Relaxed surfaces of NbSe4 (P4/mcc)

Miller indices refer to the conventional cell with roughly a = 6.0 Å, c = 6.5 Å. A slab's termination, or an adsorbate's site, needn't be the most stable one. Unless it was free, the lattice is the bulk crystal's, which may come from another functional.

A (110) slab (4 Nb and 16 Se atoms), relaxed in RPBE with the first 12 atoms held:
20
Lattice="6.5649 0 0 0 8.5681 0 0 0 23.0298" pbc="T T F"
Se 0 0.44 6.089
Se 3.282 8.128 6.089
Se 3.282 1.779 6.849
Se 0 6.789 6.849
Nb 1.641 0 8.165
Nb 4.924 0 8.165
Se 0 1.983 8.979
Se 3.282 6.585 8.979
Se 3.282 0.856 10.106
Se 0 7.712 10.106
Se 3.282 3.428 10.424
Se 0 5.14 10.424
Se 0 2.304 11.617
Se 3.282 6.264 11.617
Nb 1.641 4.284 12.387
Nb 4.924 4.284 12.387
Se 3.282 2.502 13.697
Se 0 6.066 13.697
Se 0 3.85 14.465
Se 3.282 4.719 14.465

A (110) slab with N added as an adsorbate (1 N, 4 Nb and 16 Se atoms), relaxed in RPBE with the first 12 atoms held:
21
Lattice="6.5649 0 0 0 8.5681 0 0 0 23.0298" pbc="T T F"
Se 0 0.44 6.089
Se 3.282 8.128 6.089
Se 3.282 1.779 6.849
Se 0 6.789 6.849
Nb 1.641 0 8.165
Nb 4.924 0 8.165
Se 0 1.983 8.979
Se 3.282 6.585 8.979
Se 3.282 0.856 10.106
Se 0 7.712 10.106
Se 3.282 3.428 10.424
Se 0 5.14 10.424
Se 3.352 6.217 11.58
Se 0.072 2.234 11.89
Nb 5.051 4.255 12.468
Nb 1.545 4.365 12.521
N 6.189 5.536 13.268
Se 3.268 2.527 13.666
Se 0.817 6.731 13.748
Se 0.072 2.809 14.264
Se 3.289 4.691 14.532

A (110) slab with N added as an adsorbate (1 N, 4 Nb and 16 Se atoms), relaxed in RPBE with the first 12 atoms held:
21
Lattice="6.5649 0 0 0 8.5681 0 0 0 23.0298" pbc="T T F"
Se 0 0.44 6.089
Se 3.282 8.128 6.089
Se 3.282 1.779 6.849
Se 0 6.789 6.849
Nb 1.641 0 8.165
Nb 4.924 0 8.165
Se 0 1.983 8.979
Se 3.282 6.585 8.979
Se 3.282 0.856 10.106
Se 0 7.712 10.106
Se 3.282 3.428 10.424
Se 0 5.14 10.424
Se 6.545 2.125 11.477
Se 3.331 6.2 11.562
Nb 1.527 4.226 12.298
Nb 5.101 4.205 12.482
Se 6.561 6.288 13.344
N 0.224 3.339 13.64
Se 3.363 2.565 13.786
Se 3.058 4.83 14.338
Se 6.243 4.445 14.988

A (110) slab (4 Nb and 16 Se atoms), relaxed in RPBE with the first 12 atoms held:
20
Lattice="6.5649 0 0 0 8.5681 0 0 0 23.0298" pbc="T T F"
Se 0 0.44 6.089
Se 3.282 8.128 6.089
Se 3.282 1.779 6.849
Se 0 6.789 6.849
Nb 1.641 0 8.165
Nb 4.924 0 8.165
Se 0 1.983 8.979
Se 3.282 6.585 8.979
Se 3.282 0.856 10.106
Se 0 7.712 10.106
Se 3.282 3.428 10.424
Se 0 5.14 10.424
Se 3.283 6.349 11.554
Se 0 2.263 11.98
Nb 1.577 4.391 12.452
Nb 4.986 4.391 12.454
Se 0 6.308 13.331
Se 3.282 2.788 13.764
Se 0 3.157 14.232
Se 3.281 5.033 14.477

A (110) slab with C added as an adsorbate (1 C, 4 Nb and 16 Se atoms), relaxed in RPBE with the first 12 atoms held:
21
Lattice="6.5649 0 0 0 8.5681 0 0 0 23.0298" pbc="T T F"
Se 0 0.44 6.089
Se 3.282 8.128 6.089
Se 3.282 1.779 6.849
Se 0 6.789 6.849
Nb 1.641 0 8.165
Nb 4.924 0 8.165
Se 0 1.983 8.979
Se 3.282 6.585 8.979
Se 3.282 0.856 10.106
Se 0 7.712 10.106
Se 3.282 3.428 10.424
Se 0 5.14 10.424
Se 3.363 6.381 11.774
Nb 1.594 4.509 12.444
Se 0.557 1.869 12.455
Nb 4.955 4.333 12.514
C 2.092 2.583 13.194
Se 6.503 6.37 13.5
Se 3.756 2.02 13.72
Se 3.317 5.539 14.15
Se 0.023 4.352 14.66

A (110) slab with C added as an adsorbate (1 C, 4 Nb and 16 Se atoms), relaxed in RPBE with the first 12 atoms held:
21
Lattice="6.5649 0 0 0 8.5681 0 0 0 23.0298" pbc="T T F"
Se 0 0.44 6.089
Se 3.282 8.128 6.089
Se 3.282 1.779 6.849
Se 0 6.789 6.849
Nb 1.641 0 8.165
Nb 4.924 0 8.165
Se 0 1.983 8.979
Se 3.282 6.585 8.979
Se 3.282 0.856 10.106
Se 0 7.712 10.106
Se 3.282 3.428 10.424
Se 0 5.14 10.424
Se 3.281 6.343 11.872
Se 6.564 2.189 12.149
Nb 1.538 4.399 12.49
Nb 5.017 4.354 12.486
Se 0.033 6.373 13.275
C 5.632 2.508 13.836
Se 3.832 2.099 14.033
Se 3.31 5.517 14.188
Se 0.032 3.901 14.715

A (110) slab (6 Nb and 24 Se atoms), relaxed in r2SCAN:
30
Lattice="6.4445 0 0 0 8.4153 0 0 0 27.1601" pbc="T T F"
Se 0 0.401 7.468
Se 3.222 8.014 7.468
Se 3.222 1.771 8.276
Se 0 6.644 8.276
Nb 1.611 0 9.538
Nb 4.833 0 9.538
Se 0 2.049 10.193
Se 3.222 6.367 10.193
Se 3.222 0.823 11.538
Se 0 7.592 11.538
Se 3.222 3.288 11.608
Se 0 5.127 11.608
Se 0 2.263 12.688
Se 3.222 6.153 12.688
Nb 1.611 4.208 13.58
Nb 4.833 4.208 13.58
Se 3.222 2.263 14.472
Se 0 6.153 14.472
Se 0 0.823 15.622
Se 0 3.288 15.552
Se 3.222 5.127 15.552
Se 3.222 7.592 15.622
Se 3.222 2.049 16.967
Se 0 6.367 16.967
Nb 1.611 0 17.622
Nb 4.833 0 17.622
Se 0 1.771 18.884
Se 3.222 6.644 18.884
Se 3.222 0.401 19.692
Se 0 8.014 19.692

A (110) slab with Se4 beyond the crystal's formula (12 Nb and 52 Se atoms), relaxed in r2SCAN:
64
Lattice="8.4153 0 0 0 12.889 0 0 0 29.9084" pbc="T T F"
Se 2.314 9.352 7.676
Se 3.081 7.208 7.979
Se 0.685 6.532 8.718
Se 8.18 3.259 8.793
Se 0.533 12.823 8.788
Se 7.317 9.603 8.942
Se 6.768 0.103 9.541
Se 1.909 3.225 9.665
Se 6.651 6.315 9.761
Se 2.046 9.674 10.051
Nb 0.122 4.928 10.845
Nb 0.004 8.029 10.782
Nb 8.402 11.16 10.778
Nb 0.094 1.656 10.874
Se 6.291 9.632 11.099
Se 2.118 6.477 11.547
Se 6.51 3.246 11.584
Se 2.02 12.885 11.597
Se 3.37 3.19 12.839
Se 0.811 9.657 12.781
Se 7.586 12.808 12.796
Se 0.928 3.244 12.876
Se 7.644 6.515 12.888
Se 5.124 12.854 12.925
Se 5.174 6.485 13.017
Se 3.451 9.7 13.038
Se 2.325 6.443 14.047
Se 6.018 9.696 14.013
Se 2.209 0.005 14.09
Se 6.22 3.185 14.085
Nb 4.217 1.533 14.903
Nb 4.22 4.721 14.883
Nb 4.196 8.168 15.026
Nb 4.198 11.356 15.005
Se 2.196 9.704 15.823
Se 6.207 12.884 15.819
Se 2.397 3.193 15.895
Se 6.09 6.446 15.862
Se 4.965 3.189 16.87
Se 3.241 6.404 16.891
Se 3.291 0.036 16.983
Se 0.771 6.374 17.02
Se 7.487 9.646 17.033
Se 0.829 0.081 17.112
Se 7.604 3.232 17.127
Se 5.046 9.699 17.07
Se 6.396 0.004 18.311
Se 1.905 9.643 18.325
Se 6.297 6.412 18.362
Se 2.124 3.257 18.809
Nb 8.321 11.233 19.035
Nb 0.013 1.729 19.13
Nb 8.411 4.86 19.126
Nb 8.293 7.961 19.063
Se 6.37 3.215 19.857
Se 1.764 6.574 20.147
Se 6.507 9.664 20.244
Se 1.647 12.786 20.367
Se 1.098 3.286 20.966
Se 7.882 0.066 21.121
Se 0.235 9.63 21.115
Se 7.73 6.357 21.19
Se 5.335 5.681 21.929
Se 6.101 3.537 22.233

A (110) slab with NbSe2 beyond the crystal's formula (12 Nb and 46 Se atoms), relaxed in r2SCAN:
58
Lattice="8.4153 0 0 0 12.889 0 0 0 27.1601" pbc="T T F"
Se 0.251 0 7.347
Se 7.88 3.281 7.41
Se 7.88 9.608 7.41
Se 1.664 3.23 8.158
Se 1.664 9.659 8.158
Se 6.54 0 8.286
Se 6.73 6.445 8.323
Nb 8.387 1.547 9.468
Nb 8.339 4.832 9.46
Nb 8.339 8.057 9.46
Nb 8.387 11.342 9.468
Se 1.848 6.445 9.617
Se 2.042 0 10.118
Se 6.372 3.184 10.251
Se 6.372 9.705 10.251
Se 7.666 0 11.512
Se 0.825 3.229 11.455
Se 5.024 6.445 11.498
Se 7.527 6.445 11.505
Se 0.825 9.66 11.455
Se 3.283 3.261 11.554
Se 3.283 9.628 11.554
Se 5.164 0 11.737
Se 2.396 0 12.697
Se 6.201 3.275 12.725
Se 2.31 6.445 12.665
Se 6.201 9.614 12.725
Nb 4.208 1.823 13.58
Nb 4.208 4.958 13.58
Nb 4.208 7.931 13.58
Nb 4.208 11.066 13.58
Se 2.215 3.275 14.435
Se 2.215 9.614 14.435
Se 6.02 0 14.463
Se 6.105 6.445 14.495
Se 3.251 0 15.423
Se 0.75 0 15.648
Se 5.132 3.261 15.606
Se 5.132 9.628 15.606
Se 7.591 3.229 15.705
Se 0.889 6.445 15.656
Se 3.391 6.445 15.662
Se 7.591 9.66 15.705
Se 2.043 3.184 16.909
Se 2.043 9.705 16.909
Se 6.373 0 17.042
Se 6.567 6.445 17.543
Nb 0.029 1.547 17.692
Nb 0.076 4.832 17.7
Nb 0.076 8.057 17.7
Nb 0.029 11.342 17.692
Se 1.686 6.445 18.837
Se 1.875 0 18.874
Se 6.751 3.23 19.002
Se 6.751 9.659 19.002
Se 8.164 0 19.813
Se 0.535 3.281 19.75
Se 0.535 9.608 19.75

A (110) slab with Se6 beyond the crystal's formula (12 Nb and 54 Se atoms), relaxed in r2SCAN:
66
Lattice="6.4445 0 0 0 16.8306 0 0 0 29.9084" pbc="T T F"
Se 4.972 12.932 7.198
Se 6.4 14.731 7.555
Se 3.08 13.39 8.461
Se 3.228 16.12 8.686
Se 6.419 0.985 8.924
Se 3.227 7.889 8.925
Se 0.002 8.743 8.87
Se 3.213 1.639 9.565
Se 3.228 10.107 9.63
Se 0.004 6.587 9.735
Se 0.009 14.692 9.942
Nb 1.607 16.738 10.718
Nb 4.818 16.752 10.743
Nb 1.596 8.381 10.957
Nb 4.855 8.379 10.959
Se 0.004 1.999 11.117
Se 3.232 14.72 11.536
Se 3.224 6.347 11.648
Se 0.002 10.457 11.569
Se 3.206 0.801 12.762
Se 0.003 16.037 12.792
Se 3.219 3.26 12.948
Se 0 5.021 12.924
Se 3.225 9.246 12.939
Se 0.003 7.524 12.953
Se 3.223 11.703 12.96
Se 6.443 13.532 13.015
Se 6.444 2.359 13.978
Se 3.224 14.587 14.043
Se 3.222 6.152 14.108
Se 0.002 10.688 14.061
Nb 1.568 4.207 14.954
Nb 4.877 4.208 14.954
Nb 1.64 12.625 14.953
Nb 4.805 12.621 14.955
Se 3.223 2.264 15.801
Se 6.442 14.558 15.848
Se 0.001 6.056 15.93
Se 3.221 10.659 15.866
Se 0.002 11.714 16.893
Se 3.221 13.543 16.949
Se 6.441 0.892 16.956
Se 0 3.395 16.985
Se 3.225 5.155 16.96
Se 3.22 16 16.969
Se 3.238 7.615 17.147
Se 6.442 9.209 17.116
Se 3.22 2.068 18.26
Se 6.443 14.789 18.34
Se 3.213 10.526 18.373
Se 6.44 6.416 18.792
Nb 1.589 0.036 18.95
Nb 4.848 0.034 18.951
Nb 1.627 8.494 19.165
Nb 4.837 8.508 19.19
Se 6.436 10.554 19.967
Se 6.44 1.828 20.173
Se 3.231 6.776 20.343
Se 3.216 15.139 20.278
Se 3.218 0.527 20.983
Se 0.025 7.43 20.984
Se 6.443 16.503 21.038
Se 3.216 9.126 21.223
Se 3.365 11.856 21.448
Se 0.044 10.515 22.353
Se 1.473 12.314 22.71

A (110) slab with Se2 beyond the crystal's formula (12 Nb and 50 Se atoms), relaxed in r2SCAN:
62
Lattice="8.4153 0 0 0 12.889 0 0 0 29.9084" pbc="T T F"
Se 6.684 0 7.517
Se 0.788 0 8.722
Se 7.749 3.158 8.753
Se 0.136 6.445 8.838
Se 7.749 9.731 8.753
Se 1.549 3.308 9.433
Se 1.549 9.581 9.433
Se 6.295 0 9.833
Se 6.437 6.445 9.761
Nb 8.372 1.505 10.719
Nb 8.372 11.384 10.719
Se 2.113 0 10.827
Nb 8.295 4.749 10.866
Nb 8.295 8.14 10.866
Se 1.906 6.445 11.503
Se 6.327 3.181 11.593
Se 6.327 9.708 11.593
Se 7.606 0 12.706
Se 0.841 3.135 12.789
Se 0.841 9.754 12.789
Se 3.277 3.289 12.934
Se 7.599 6.445 12.863
Se 3.277 9.6 12.934
Se 4.695 0 12.987
Se 5.122 6.445 12.965
Se 2.461 0 13.968
Se 6.18 3.228 14.062
Se 2.218 6.445 14.086
Se 6.18 9.661 14.062
Nb 4.208 1.75 14.954
Nb 4.208 4.935 14.954
Nb 4.208 7.954 14.954
Nb 4.208 11.139 14.954
Se 2.236 3.228 15.846
Se 6.198 6.445 15.822
Se 2.236 9.661 15.846
Se 5.954 0 15.94
Se 3.72 0 16.921
Se 3.293 6.445 16.944
Se 5.139 3.289 16.975
Se 0.816 6.445 17.046
Se 5.139 9.6 16.975
Se 7.574 3.135 17.12
Se 7.574 9.754 17.12
Se 0.81 0 17.202
Se 2.088 3.181 18.315
Se 2.088 9.708 18.315
Se 6.51 6.445 18.405
Nb 0.121 4.749 19.043
Nb 0.121 8.14 19.043
Se 6.302 0 19.081
Nb 0.043 1.505 19.19
Nb 0.043 11.384 19.19
Se 2.121 0 20.075
Se 1.979 6.445 20.147
Se 6.866 3.308 20.476
Se 6.866 9.581 20.476
Se 8.279 6.445 21.07
Se 7.628 0 21.186
Se 0.666 3.158 21.155
Se 0.666 9.731 21.155
Se 1.731 0 22.391

A (110) slab with Se4 beyond the crystal's formula (12 Nb and 52 Se atoms), relaxed in r2SCAN:
64
Lattice="8.4153 0 0 0 12.889 0 0 0 27.6458" pbc="T T F"
Se 4.186 3.214 7.498
Se 4.028 9.719 7.639
Se 1.169 3.115 7.74
Se 4.806 6.499 7.659
Se 5.422 12.868 7.917
Se 2.754 0.09 8.059
Se 0.403 0.972 8.058
Se 2.597 6.476 8.332
Se 6.233 3.327 8.65
Se 6.123 9.629 8.641
Nb 4.326 1.666 9.603
Nb 4.284 4.825 9.642
Nb 4.269 8.07 9.743
Nb 4.283 11.295 9.724
Se 2.141 3.255 10.02
Se 2.201 9.681 10.35
Se 6.273 0.017 10.439
Se 6.276 6.455 10.486
Se 3.301 0.083 11.593
Se 0.856 0.044 11.735
Se 4.949 3.212 11.726
Se 3.402 6.398 11.69
Se 7.537 9.717 11.701
Se 5.094 9.71 11.777
Se 7.481 3.179 11.905
Se 0.951 6.408 11.911
Se 1.825 3.166 12.948
Se 1.996 9.728 12.86
Se 6.409 -0.001 12.989
Se 6.558 6.45 12.973
Nb 0.009 8.256 13.76
Nb 0.012 11.373 13.777
Nb 8.403 1.516 13.869
Nb 8.406 4.633 13.886
Se 2.006 0.001 14.657
Se 1.858 6.439 14.673
Se 6.59 9.723 14.698
Se 6.42 3.161 14.786
Se 7.465 6.481 15.735
Se 0.935 9.71 15.741
Se 0.879 3.172 15.945
Se 3.321 3.179 15.869
Se 3.467 9.677 15.92
Se 7.56 12.845 15.91
Se 5.013 6.491 15.956
Se 5.114 12.806 16.053
Se 2.139 6.434 17.16
Se 2.143 12.872 17.207
Se 6.215 3.208 17.296
Se 6.275 9.634 17.626
Nb 4.133 1.594 17.921
Nb 4.146 4.819 17.903
Nb 4.131 8.064 18.003
Nb 4.09 11.223 18.043
Se 2.292 3.26 19.004
Se 2.182 9.562 18.996
Se 5.818 6.413 19.314
Se 8.012 11.917 19.588
Se 5.661 12.799 19.586
Se 2.993 0.021 19.729
Se 7.246 9.774 19.906
Se 4.387 3.17 20.007
Se 3.609 6.39 19.987
Se 4.23 9.675 20.148
